Relaxed structures from a DFT study of the Σ3 (11-1)/(-1-15)[1-10] asymmetric tilt grain boundary in fcc Au

They can include metastable forms and reference structures, such as a clean host or a free molecule. Learned potentials proposed many of the starting structures, and made any amorphous part.

One form of the boundary (Au41), relaxed in r2SCAN:
41
Lattice="2.9164 0 0 1.4582 7.5772 -0.0053 0 -0.1078 33.1021" pbc="T T T"
Au 0 0 0
Au 1.458 2.521 -0.003
Au 2.916 5.033 0.003
Au 1.458 0.854 2.388
Au 2.916 3.38 2.371
Au 1.458 5.916 2.387
Au 1.458 4.238 4.732
Au 2.916 1.68 4.766
Au 2.916 6.791 4.796
Au 1.458 2.474 7.081
Au 2.916 5.144 7.068
Au 2.916 0.033 7.41
Au 2.916 3.46 9.251
Au 2.916 6.417 9.637
Au 1.458 1.482 10.612
Au 1.458 4.453 11.431
Au 1.458 7.183 12.146
Au 2.916 2.45 12.984
Au 2.916 5.267 13.791
Au 1.458 0.488 14.548
Au 1.458 3.297 15.364
Au 1.458 6.117 16.16
Au 2.916 1.33 16.942
Au 2.916 4.15 17.738
Au 2.916 6.958 18.554
Au 1.458 2.179 19.311
Au 1.458 4.997 20.118
Au 2.916 0.263 20.956
Au 2.916 2.994 21.671
Au 2.916 5.965 22.49
Au 1.458 1.029 23.465
Au 1.458 3.986 23.851
Au 1.458 7.414 25.692
Au 1.458 2.302 26.035
Au 2.916 4.973 26.021
Au 1.458 0.655 28.306
Au 1.458 5.766 28.336
Au 2.916 3.209 28.37
Au 2.916 1.53 30.715
Au 1.458 4.067 30.731
Au 2.916 6.592 30.714

The cleaved cell (Au6), relaxed in r2SCAN with forces of up to 0.16 eV/Å left:
6
Lattice="1.4582 2.5257 0 -1.4582 2.5257 0 0 0 27.2876" pbc="T T F"
Au 0.003 3.37 7.725
Au 0.003 1.686 10.092
Au -1.455 2.528 12.461
Au 0.003 3.37 14.826
Au 0.003 1.686 17.196
Au -1.455 2.528 19.563
